Relaxed structures: amorphous SiO2/HfO2 with an oxide layer of 75% Y and 25% V

Each slab has the added oxide between SiO2 below and HfO2 above. Learned potentials melted, quenched and relaxed it. DFT then relaxed only its middle, for up to 12 steps.

A slab (Hf24O110Si24V2Y6), relaxed in r2SCAN:
166
Lattice="10.5 0 0 0 10.5 0 0 0 30" pbc="T T F"
O 6.931 1.698 5.436
O 6.355 4.455 5.666
O 7.755 9.486 5.66
O 8.863 3.273 5.785
O 6.727 7.056 5.935
O 9.401 7.14 6.023
Si 7.271 3.165 6.08
Si 6.895 0.259 6.238
O 5.298 10.439 6.24
O 0.881 2.665 6.273
Si 8.002 7.991 6.322
O 4.234 6.1 6.35
Si 5.842 5.8 6.481
O 1.516 6.285 6.489
O 3.029 1.208 6.858
Si 10.006 3.238 6.922
O 3.01 3.944 6.88
Si 10.464 6.344 7.029
Si 2.876 5.554 7.074
Si 2.219 2.569 7.192
Si 4.367 0.51 7.443
O 10.113 4.796 7.368
O 7.133 3.147 7.693
O 7.339 0.576 7.796
O 8.03 8.326 7.907
O 6.109 5.636 8.068
O 9.803 2.257 8.241
O 5.075 1.674 8.346
O 4.183 9.731 8.405
O 10.271 7.116 8.453
Si 6.678 1.872 8.563
O 2.779 5.827 8.674
O 1.797 2.549 8.772
Si 8.895 7.682 9.111
Si 0.415 1.88 9.371
O 10.436 0.331 9.534
Si 6.635 5.523 9.621
O 4.591 7.539 9.575
O 7.824 6.648 9.759
Si 3.85 8.95 9.77
Si 3.846 6.122 9.883
O 6.933 1.872 10.114
O 2.297 8.565 10.123
O 5.137 5.233 10.249
O 9.277 8.697 10.337
O 7.409 4.413 10.538
O 0.638 2.345 10.936
Si 9.759 10.16 10.882
O 4.502 9.7 11.046
O 2.892 6.181 11.17
Si 1.945 7.493 11.348
O 0.428 7.038 11.438
O 8.394 0.308 11.477
Si 7.215 1.392 11.629
O 2.977 1.143 11.88
O 0.524 10.455 11.913
Si 1.359 1.345 12.027
Si 4.314 0.247 12.249
Si 7.463 4.247 12.161
O 5.762 1.006 12.315
O 7.877 2.661 12.406
O 7.271 7.284 12.492
Hf 9.427 7.094 12.731
O 2.548 8.192 12.659
O 8.809 5.008 12.773
O 6.164 4.561 13.017
O 9.395 8.965 13.282
O 1.154 2.138 13.441
O 3.931 10.069 13.738
V 6.837 7.654 14.09
Si 2.753 8.885 14.073
Y 9.847 3.739 14.229
O 0.294 6.935 14.268
O 6.463 9.207 14.29
O 1.415 9.651 14.505
O 1.507 4.311 14.646
Si 1.966 2.776 14.749
Y 5.265 4.171 14.907
O 8.38 7.224 14.862
O 3.506 2.509 14.957
Hf 10.239 8.79 15.051
O 8.855 2.216 15.162
O 5.846 6.593 15.2
O 3.185 7.79 15.185
O 5.984 2.155 15.282
Y 4.633 0.633 15.941
O 1.001 2.171 15.953
Y 1.439 6.017 16.134
O 9.822 4.714 16.389
Hf 7.545 2.367 16.49
O 6.952 4.276 16.459
O 3.879 5.156 16.494
O 2.662 0.184 16.682
Hf 4.432 7.104 16.698
Y 7.849 6.23 16.759
O 0.22 7.716 16.768
O 5.205 9.085 16.76
O 10.429 10.313 16.776
Si 1.233 0.801 16.893
O 8.06 8.716 17.017
O 6.826 0.517 17.165
V 6.625 9.443 17.691
Hf 10.465 3.542 17.899
O 1.65 4.533 17.938
O 2.833 7.362 17.992
O 5.94 6.873 18.068
O 4.729 1.666 18.173
O 8.85 2.183 18.168
O 1.277 1.722 18.305
Y 3.631 3.603 18.271
Hf 9.832 8.799 18.26
O 8.94 6.963 18.502
O 0.936 9.648 19.286
O 6.027 9.567 19.307
O 8.65 9.993 19.328
O 9.648 4.374 19.481
O 4.948 4.6 19.503
Hf 2.289 8.137 19.691
Hf 5.105 0.787 19.94
Hf 8.759 1.274 19.976
Hf 5.464 6.341 20.009
O 3.373 9.917 20.003
Hf 1.848 0.819 20.113
Hf 9.225 6.102 20.201
O 0.341 7.309 20.412
O 6.911 1.752 20.504
O 3.484 2.01 20.501
O 0.113 1.796 20.628
O 7.298 6.808 20.617
O 3.78 7.24 20.623
O 1.894 0.692 22.246
O 5.397 0.692 22.246
O 8.892 0.686 22.243
O 1.889 5.941 22.244
O 5.395 5.943 22.241
O 8.898 5.936 22.242
O 1.895 3.217 22.435
O 5.394 3.218 22.432
O 8.894 3.212 22.438
O 1.895 8.467 22.436
O 5.394 8.469 22.433
O 8.896 8.463 22.435
Hf 0.145 2.098 22.727
Hf 3.644 2.101 22.727
Hf 7.143 2.099 22.728
Hf 0.144 7.347 22.728
Hf 3.643 7.353 22.725
Hf 7.143 7.35 22.723
Hf 1.894 4.685 23.826
Hf 5.394 4.686 23.823
Hf 8.895 4.684 23.826
Hf 1.895 9.934 23.828
Hf 5.395 9.935 23.826
Hf 8.894 9.932 23.826
O 0.142 0.724 24.198
O 3.645 0.726 24.198
O 7.145 0.726 24.202
O 0.142 5.974 24.203
O 3.643 5.976 24.194
O 7.144 5.977 24.194
O 7.143 8.784 24.25
O 0.146 3.533 24.253
O 3.645 3.536 24.253
O 7.141 3.536 24.253
O 0.145 8.783 24.254
O 3.646 8.784 24.254

A slab (Hf24O110Si24V2Y6), relaxed in r2SCAN:
166
Lattice="10.5 0 0 0 10.5 0 0 0 30" pbc="T T F"
O 0.493 5.216 5.426
O 2.573 7.153 5.614
O 10.473 7.84 5.869
O 10.097 2.412 6.029
Si 1.056 6.641 6.051
O 5.292 7.533 6.133
O 3.752 9.564 6.166
O 7.954 8.522 6.279
Si 0.107 3.94 6.418
O 7.368 5.939 6.494
Si 3.743 7.962 6.466
O 5.491 1.182 6.632
Si 6.806 7.455 6.749
Si 9.496 8.738 6.821
O 10.063 10.273 6.756
O 2.925 1.389 6.905
Si 4.159 0.345 7.058
Si 9.605 1.288 7.138
O 1.523 3.655 7.122
O 8.011 1.134 7.166
O 6.892 3.44 7.286
O 9.396 4.462 7.356
Si 7.82 4.749 7.519
Si 6.64 1.864 7.563
O 1.114 6.364 7.644
Si 2.595 2.684 7.795
O 3.295 7.754 8.03
O 3.906 3.559 8.115
O 6.683 7.696 8.361
O 9.544 8.254 8.382
O 10.08 1.79 8.632
O 5.128 5.672 8.583
O 4.412 10.347 8.594
Si 2.109 6.927 8.775
O 7.615 5.301 9.037
O 6.284 1.548 9.129
O 2.072 2.208 9.232
Si 4.027 4.717 9.236
Si 6.416 6.373 9.245
O 1.486 8.281 9.551
O 2.784 5.752 9.665
Si 10.312 7.876 9.762
Si 0.599 1.833 9.88
Y 2.807 10.209 10.034
O 0.233 6.423 10.283
O 0.814 0.415 10.525
Si 5.996 0.945 10.591
O 4.156 3.901 10.586
O 0.267 3.062 10.871
O 6.332 6.651 10.854
O 9.597 8.787 10.852
O 4.385 1.25 11.031
O 6.049 9.853 10.954
O 3.618 8.774 11.446
O 7.055 1.657 11.616
Y 1.97 6.555 11.855
O 6.143 3.985 12.032
Si 4.547 4.03 12.145
Si 5.005 9.294 12.116
Si 10.339 3.609 12.319
O 8.72 3.71 12.299
Si 9.4 8.588 12.442
Si 7.298 2.987 12.517
Si 6.717 6.934 12.459
Si 3.864 1.221 12.641
O 8.206 7.53 12.608
O 3.765 5.325 12.685
O 2.366 0.761 12.788
O 0.708 4.939 12.783
O 5.646 8.089 12.938
O 0.308 7.824 12.976
O 4.098 2.767 13.102
O 4.825 0.033 13.202
O 9.348 9.972 13.201
O 0.294 2.694 13.572
O 6.405 5.886 13.602
Y 0.512 0.553 13.927
O 2.543 7.293 13.91
O 7.107 2.616 14.108
Si 1.059 7.613 14.462
Y 4.514 6.263 14.613
Hf 1.031 4.437 14.877
O 0.898 9.026 15.249
O 0.478 6.39 15.302
V 6.503 3.014 15.713
O 9.824 4.047 15.752
O 5.89 4.52 15.773
O 2.79 5.133 15.841
O 4.809 8.204 15.757
O 10.144 0.767 16.026
O 1.533 2.676 16.009
O 5.235 2.006 16.172
O 3.124 10.262 16.563
Hf 10.181 2.574 16.927
O 7.8 2.702 16.974
V 4.174 9.043 17.026
Y 3.258 2.074 17.115
Hf 0.199 9.588 17.062
O 8.813 9.32 17.517
Y 2.273 5.732 17.886
O 3.436 7.838 18.08
O 5.367 9.858 18.085
O 0.683 4.146 18.184
O 0.65 7.776 18.169
O 1.121 0.437 18.255
O 3.454 3.861 18.453
O 6.098 7.42 18.461
O 6.173 4.234 18.6
Hf 7.294 9.131 18.679
O 9.489 2.259 18.933
Hf 7.533 2.615 18.955
Hf 7.253 5.89 19.122
O 7.139 0.631 19.19
O 3.603 1.376 19.278
O 8.489 7.521 19.554
O 8.525 4.438 19.711
O 3.576 5.968 19.925
Hf 1.933 0.419 20.01
Hf 5.184 0.446 20.039
Hf 10.465 3.805 19.961
Hf 4.636 4.204 19.95
Hf 10.448 7.567 19.983
Hf 4.525 7.729 19.956
O 3.572 9.515 20.274
O 0.681 5.763 20.447
O 5.905 2.418 20.486
O 6.155 9.118 20.545
O 1.155 2.244 20.592
O 6.027 5.853 20.602
O 0.831 9.266 20.577
O 4.815 0.526 22.206
O 10.066 0.523 22.202
O 4.815 4.029 22.209
O 10.067 4.024 22.198
O 4.814 7.526 22.209
O 10.064 7.523 22.199
O 2.095 0.522 22.406
O 7.345 0.522 22.392
O 2.096 4.021 22.402
O 7.345 4.022 22.394
O 2.095 7.524 22.404
O 7.342 7.52 22.4
Hf 0.982 2.272 22.688
Hf 6.23 2.272 22.684
Hf 0.983 5.772 22.684
Hf 6.228 5.77 22.692
Hf 0.982 9.271 22.687
Hf 6.23 9.272 22.686
Hf 3.569 0.522 23.794
Hf 8.816 0.52 23.784
Hf 3.568 4.022 23.795
Hf 8.818 4.019 23.783
Hf 3.568 7.522 23.796
Hf 8.819 7.518 23.785
O 2.423 2.272 24.22
O 4.865 2.275 24.16
O 7.672 2.27 24.207
O 10.113 2.275 24.158
O 2.422 5.773 24.215
O 4.865 5.773 24.17
O 7.673 5.768 24.213
O 10.114 5.769 24.155
O 2.424 9.273 24.219
O 4.867 9.275 24.165
O 7.673 9.273 24.208
O 10.114 9.268 24.159

A slab (Hf24O110Si24V2Y6), relaxed in r2SCAN:
166
Lattice="10.5 0 0 0 10.5 0 0 0 29" pbc="T T F"
O 1.396 0.926 5.028
O 4.021 1.155 5.07
O 2.792 8.955 5.075
O 6.609 2.054 5.224
O 0.823 3.657 5.334
Si 2.76 0.124 5.488
O 9.337 1.757 5.476
O 4.261 6.503 5.525
O 4.731 3.863 5.598
Si 0.438 2.083 5.718
Si 5.057 2.26 5.756
O 1.676 6.366 5.923
Si 2.963 7.455 5.906
O 9.622 5.495 6.135
Si 7.914 2.068 6.229
Si 0.707 5.04 6.272
Si 5.08 5.308 6.323
O 6.716 5.609 6.336
O 8.079 3.522 6.933
Si 8.201 5.135 6.905
O 2.84 0.066 7.108
O 0.707 1.94 7.3
O 7.493 1.018 7.419
O 5.08 1.998 7.369
O 3.342 8.028 7.383
O 5.368 9.921 7.682
O 1.086 4.467 7.784
O 4.499 5.243 7.853
Si 3.788 9.513 7.876
Si 6.01 0.874 8.098
O 8.447 5.785 8.362
Si 0.792 3.009 8.503
Si 4.103 6.246 9.052
O 2.487 6.46 9.055
O 5.146 7.532 9.169
O 3.322 9.668 9.419
O 10.138 2.334 9.501
O 2.027 3.192 9.644
O 6.192 1.15 9.658
Si 8.653 6.226 9.9
O 10.229 6.547 9.866
O 7.685 7.506 10.078
O 8.646 0.209 10.188
Si 1.315 6.622 10.169
O 0.98 0.104 10.288
Si 10.089 0.969 10.439
O 4.487 5.426 10.358
Si 6.141 7.816 10.44
Si 2.234 9.556 10.621
Si 7.113 0.348 10.728
O 1.503 8.116 10.701
O 6.279 9.413 10.846
Si 2.216 3.875 11.14
O 8.21 5.265 11.159
O 1.576 5.387 11.171
O 5.497 7.204 11.778
O 9.983 1.266 12.031
O 3.61 3.969 11.958
Si 4.527 5.421 11.981
O 3.106 9.63 11.993
O 1.262 3.067 12.133
O 6.885 0.94 12.174
O 5.913 4.811 12.618
Si 7.526 5.029 12.649
Si 0.695 1.838 12.938
Y 5.096 9.473 12.942
O 3.512 6.278 13.018
O 1.785 0.699 13.236
O 8.053 3.588 13.252
O 1.508 8.133 13.451
O 8.07 6.023 13.82
Si 2.157 6.635 13.796
Hf 6.695 2.089 13.896
Si 1.928 9.707 13.893
O 5.08 0.903 14.038
O 0.819 5.775 13.986
O 0.123 2.371 14.328
O 5.754 8 14.498
Y 9.746 4.428 14.634
O 3.328 9.535 14.751
O 7.801 0.999 14.924
O 0.682 9.843 14.981
O 2.54 6.918 15.392
O 5.762 3.126 15.533
Y 0.277 7.706 15.609
Y 9.729 0.927 15.707
Y 7.438 6.949 15.83
Hf 4.348 7.737 15.828
Y 4.345 0.827 15.99
O 9.424 5.99 16.209
O 8.931 8.789 16.279
O 9.315 3.107 16.426
O 5.325 6.075 16.404
O 5.258 9.436 16.601
O 1.844 3.175 16.765
Hf 5.497 4.019 17.223
O 1.282 8.783 17.467
O 4.332 2.31 17.738
O 7.248 5.362 17.805
O 10.136 0.412 17.852
Hf 8.811 4.043 18.006
O 7.044 2.942 18.112
O 3.493 4.849 18.067
O 3.734 7.852 18.051
V 1.982 3.874 18.192
O 7.168 7.963 18.22
Hf 8.791 9.324 18.197
O 7.116 0.071 18.266
O 0.405 4.768 18.267
O 3.561 10.341 18.289
Hf 5.512 9.181 18.572
V 2.309 9.03 18.683
O 9.694 7.809 19.108
O 1.905 2.432 19.332
O 9.134 2.578 19.503
Hf 0.095 1.194 19.609
Hf 3.899 1.5 19.583
Hf 7.184 1.57 19.62
Hf 3.742 6.338 19.587
Hf 7.024 6.397 19.578
Hf 0.264 6.303 19.691
O 1.996 7.631 19.756
O 5.37 7.649 19.942
O 5.453 5.177 19.97
O 8.889 5.342 20.006
O 1.7 10.249 19.965
O 5.469 2.468 20.127
O 2.04 5.161 20.137
O 5.36 10.477 20.113
O 8.98 10.453 20.117
O 0.181 1.074 21.73
O 3.691 1.074 21.732
O 7.18 1.074 21.733
O 0.185 6.325 21.73
O 3.689 6.322 21.731
O 7.183 6.324 21.731
O 0.185 3.794 21.919
O 3.687 3.793 21.921
O 7.189 3.794 21.923
O 0.181 9.045 21.933
O 3.684 9.044 21.93
O 7.179 9.043 21.932
Hf 1.937 4.908 22.208
Hf 5.437 4.91 22.208
Hf 8.937 4.908 22.209
Hf 1.933 10.156 22.214
Hf 5.433 10.161 22.219
Hf 8.929 10.157 22.216
Hf 0.183 2.321 23.313
Hf 3.685 2.322 23.315
Hf 7.185 2.322 23.317
Hf 0.182 7.567 23.319
Hf 3.683 7.569 23.319
Hf 7.179 7.568 23.32
O 1.933 1.022 23.686
O 5.434 1.026 23.695
O 8.93 1.022 23.689
O 1.934 3.464 23.733
O 5.436 3.468 23.734
O 8.938 3.466 23.739
O 1.933 6.269 23.686
O 5.434 6.271 23.69
O 8.933 6.271 23.688
O 1.933 8.711 23.742
O 5.43 8.715 23.748
O 8.929 8.712 23.744

A slab (Hf24O110Si24V2Y6), relaxed in r2SCAN:
166
Lattice="10.5 0 0 0 10.5 0 0 0 29" pbc="T T F"
O 1.267 0.123 5.065
O 2.345 2.781 5.237
O 0.49 7.967 5.17
O 6.557 0.323 5.259
O 9.202 10.196 5.306
O 3.813 0.568 5.377
O 9.549 5.747 5.558
Si 0.176 9.542 5.637
Si 2.338 1.19 5.694
O 1.743 5.409 5.722
O 5.148 8.707 5.666
O 7.135 4.186 5.883
Si 5.132 10.328 5.922
O 4.388 4.452 5.95
Si 0.481 6.482 5.955
O 7.004 6.656 5.979
Si 2.765 4.144 6.092
Si 7.849 10.387 6.19
Si 8.097 5.47 6.259
Si 6.256 7.944 6.597
Si 5.749 4.013 6.774
O 7.51 8.94 6.861
O 1.971 1.234 7.278
O 5.652 2.505 7.328
O 0.181 9.492 7.251
O 5.297 0.058 7.548
O 7.8 0.941 7.452
O 0.517 6.892 7.529
O 2.685 3.723 7.662
O 8.501 5.274 7.834
O 5.387 7.601 7.928
Si 6.307 1.23 8.099
O 5.978 4.854 8.164
Si 0.326 8.301 8.319
Si 2.272 2.344 8.408
Si 7.366 5.156 8.983
O 0.872 2.487 9.235
O 9.508 8.284 9.271
O 1.599 8.443 9.345
O 3.392 1.968 9.481
Si 5.573 7.316 9.527
O 6.336 1.379 9.69
O 7.004 6.512 9.775
O 7.98 4.053 9.972
O 4.32 6.537 10.106
O 5.898 8.732 10.307
Si 0.744 2.994 10.78
Si 1.846 9.052 10.846
O 2.812 10.322 10.763
O 1.174 4.499 10.933
Si 9.521 8.313 10.877
Si 3.14 1.382 10.989
Si 6.079 1.537 11.291
O 9.723 2.547 11.326
O 0.26 9.382 11.313
Si 8.362 3.518 11.448
Y 2.738 5.933 11.362
O 9.75 6.878 11.509
O 1.784 2.02 11.643
O 8.278 9.085 11.564
O 4.534 1.837 11.66
Si 6.595 9.08 11.724
O 7.068 2.658 11.877
O 2.437 8.03 11.913
O 6.479 0.17 12.026
O 8.672 4.693 12.467
Y 9.599 0.3 12.897
Si 9.383 6.079 12.923
O 6.042 8.234 12.938
O 3.702 5.899 13.235
O 3.338 0.228 13.522
O 0.376 5.776 13.526
O 8.472 6.921 13.896
Y 3.893 8.406 13.909
O 8.72 1.784 13.978
O 0.727 0.199 14.359
V 2.345 0.87 14.711
Si 4.351 5.436 14.657
O 5.332 4.175 14.77
O 8.505 9.857 14.767
O 2.31 2.528 15.098
Y 7.001 7.967 15.113
Si 8.184 0.926 15.226
Hf 1.199 6.124 15.243
O 5.043 6.798 15.183
O 2.091 7.869 15.186
O 5.29 9.443 15.214
O 2.958 5.026 15.515
O 6.647 1.227 15.622
O 8.178 3.634 16.035
O 2.758 0.042 16.144
O 10.251 7.355 16.178
Hf 6.266 3.254 16.278
Y 0.489 9.456 16.26
O 9.145 1.174 16.562
O 4.469 2.135 16.618
O 0.173 4.967 16.631
Hf 5.05 0.05 16.781
Hf 2.958 3.424 16.995
Hf 9.654 3.245 17.224
O 7.846 6.73 17.179
V 9.479 6.363 17.458
O 6.841 9.644 17.643
O 1.239 2.592 17.651
O 5.886 4.735 17.661
O 4.521 8.626 17.668
O 1.656 8.779 17.924
O 2.925 5.393 17.99
O 6.793 1.994 18.071
Hf 3.062 7.392 18.261
O 9.767 9.764 18.329
Hf 8.182 0.475 18.435
O 8.925 4.749 18.441
O 9.911 7.156 18.839
O 3.953 3.007 18.943
O 4.7 0.212 18.995
O 9.503 2.112 19.001
Hf 7.116 5.412 19.015
Hf 5.695 8.826 19.377
Hf 0.891 2.05 19.629
Hf 5.497 1.952 19.585
Hf 0.548 8.835 19.592
O 4.447 7.119 19.658
Y 3.81 4.943 19.947
O 7.004 7.259 19.932
O 1.858 7.343 20.025
O 1.44 0.175 20.065
O 7.038 0.163 20.093
O 6.56 3.805 20.109
O 1.774 3.707 20.175
O 0.31 1.951 21.728
O 5.556 1.957 21.733
O 0.301 5.455 21.731
O 5.553 5.451 21.718
O 0.303 8.945 21.733
O 5.556 8.946 21.726
O 2.834 1.949 21.927
O 8.082 1.953 21.921
O 2.827 5.451 21.92
O 8.08 5.453 21.93
O 2.831 8.949 21.921
O 8.081 8.954 21.934
Hf 1.718 0.199 22.212
Hf 6.969 0.203 22.217
Hf 1.717 3.7 22.211
Hf 6.966 3.704 22.211
Hf 1.713 7.2 22.215
Hf 6.968 7.202 22.212
Hf 4.302 1.95 23.316
Hf 9.553 1.953 23.31
Hf 4.304 5.45 23.303
Hf 9.551 5.452 23.319
Hf 4.302 8.947 23.309
Hf 9.554 8.951 23.32
O 0.347 0.202 23.683
O 3.156 0.198 23.739
O 5.595 0.2 23.684
O 8.407 0.209 23.745
O 0.346 3.704 23.683
O 3.155 3.702 23.737
O 5.596 3.707 23.683
O 8.404 3.701 23.74
O 0.345 7.203 23.693
O 3.155 7.2 23.736
O 5.595 7.197 23.679
O 8.403 7.203 23.745

A slab (Hf24O110Si24V2Y6), relaxed in r2SCAN:
166
Lattice="10.5 0 0 0 10.5 0 0 0 30" pbc="T T F"
O 7.506 3.908 5.437
O 5.923 6.235 5.627
O 10.264 2.8 5.714
Si 8.931 3.667 6.223
Si 6.281 4.722 6.198
O 1.143 0.468 6.345
O 4.933 3.802 6.27
O 3.517 6.931 6.256
O 5.306 8.948 6.269
O 2.437 2.69 6.351
O 9.44 5.187 6.533
Si 5.055 7.336 6.492
O 4.754 1.205 6.562
Si 0.943 2.064 6.63
O 1.452 8.335 6.751
Si 3.985 2.627 6.899
O 1.377 5.684 7.076
Si 4.836 10.209 7.227
Si 2.263 7.018 7.259
Si 1.723 9.815 7.329
O 8.547 2.899 7.606
O 6.855 5.044 7.687
O 3.308 9.922 7.655
Si 10.419 5.594 7.754
O 5.298 7.05 8.08
O 0.447 2.175 8.199
O 3.798 2.827 8.504
O 10.167 6.987 8.531
O 5.816 10.239 8.533
Si 6.586 6.3 8.672
O 7.691 7.498 8.737
Si 9.658 3 8.784
O 2.628 7.058 8.839
O 1.031 9.946 8.751
O 10.247 4.505 8.937
Si 9.074 7.58 9.572
Si 3.436 2.423 9.988
O 9.071 2.23 10.06
O 4.149 8.894 10.105
O 9.595 9.01 10.081
Si 5.125 10.214 10.091
O 1.902 1.986 10.158
O 6.581 5.723 10.205
Si 3.029 7.747 10.227
O 4.343 1.125 10.327
Si 0.609 9.542 10.255
O 3.512 3.822 10.784
O 1.666 8.418 10.849
O 8.884 6.744 10.933
O 3.429 6.535 11.265
O 0.587 0.193 11.397
O 8.528 4.287 11.432
Si 7.754 5.681 11.37
O 6.003 10.112 11.463
Si 1.231 1.671 11.578
Si 9.038 2.77 11.594
Si 3.59 4.963 11.888
O 0.128 2.748 12.042
O 5.081 4.809 12.435
O 2.465 1.774 12.609
O 8.224 2.076 12.743
O 7.261 5.986 12.879
Si 5.496 9.938 13.042
O 2.575 5.047 13.133
O 4.41 8.777 13.099
Y 2.975 7.329 13.553
O 4.634 0.723 13.682
Si 5.968 5.355 13.675
Si 3.125 1.249 13.977
O 6.809 9.815 13.995
O 0.931 8.374 14.236
O 6.378 4.016 14.512
O 5.188 6.463 14.511
O 1.903 0.304 14.56
Y 8.394 3.078 14.631
O 9.349 10.422 14.697
V 0.5 9.811 14.93
O 3.341 2.418 15.052
O 10.265 4.149 15.199
Si 7.722 10.382 15.232
Y 2.183 4.337 15.419
O 2.691 6.449 15.431
O 7.289 1.443 15.531
O 9.672 6.78 15.875
Y 5.358 2.715 16.035
O 8.012 4.483 16.528
V 9.62 5.281 16.473
O 4.119 4.413 16.593
O 0.589 9.518 16.592
O 7.624 9.513 16.56
Y 4.788 6.843 16.667
Y 1.549 7.43 16.903
O 3.475 8.69 16.943
O 0.874 5.218 17.17
O 2.191 3.019 18.244
O 5.843 3.041 18.194
O 3.218 6.343 18.152
O 5.808 8.281 18.27
O 5.697 0.345 18.41
O 9.197 0.503 18.444
O 5.873 5.643 18.379
O 9.202 5.686 18.386
O 9.303 3.191 18.55
O 2.292 0.253 18.555
Hf 4.084 9.573 18.646
Hf 7.522 9.573 18.63
Hf 7.508 4.294 18.682
Hf 3.945 4.376 18.689
O 9.359 8.483 18.725
Hf 0.39 9.881 18.713
Hf 0.562 4.251 19.012
O 1.365 8.118 19.054
O 2.289 4.797 19.816
Hf 2.36 1.748 19.963
Hf 5.76 1.688 19.972
Hf 9.183 1.768 20.035
Hf 9.105 6.943 20.007
Hf 5.774 7.008 19.968
O 4.085 2.852 20.103
Hf 2.473 6.772 20.061
O 4.022 8.17 20.113
O 7.435 2.908 20.202
O 7.435 8.169 20.219
O 0.544 2.731 20.345
O 7.496 0.356 20.401
O 7.55 5.598 20.391
O 0.333 5.869 20.445
O 0.438 0.239 20.494
O 4.053 0.374 20.467
O 4.329 5.622 20.508
O 2.282 6.777 22.138
O 5.78 6.781 22.137
O 9.286 6.777 22.141
O 2.283 1.53 22.154
O 5.784 1.533 22.154
O 9.284 1.528 22.155
O 2.283 4.247 22.338
O 9.287 4.248 22.337
O 5.785 4.252 22.341
O 2.282 9.502 22.345
O 5.784 9.506 22.349
O 9.283 9.502 22.345
Hf 0.533 0.116 22.637
Hf 4.033 0.116 22.636
Hf 7.534 0.118 22.638
Hf 0.535 5.364 22.62
Hf 4.033 5.364 22.619
Hf 7.537 5.364 22.617
Hf 2.284 2.779 23.736
Hf 5.785 2.782 23.736
Hf 9.286 2.782 23.735
Hf 2.282 8.023 23.727
Hf 5.783 8.024 23.727
Hf 9.283 8.025 23.728
O 0.537 1.482 24.113
O 4.035 1.482 24.111
O 7.535 1.484 24.113
O 0.536 6.728 24.097
O 4.032 6.727 24.095
O 7.532 6.729 24.091
O 0.534 3.926 24.154
O 4.033 3.925 24.152
O 7.537 3.927 24.151
O 0.531 9.17 24.158
O 4.031 9.168 24.156
O 7.534 9.17 24.16
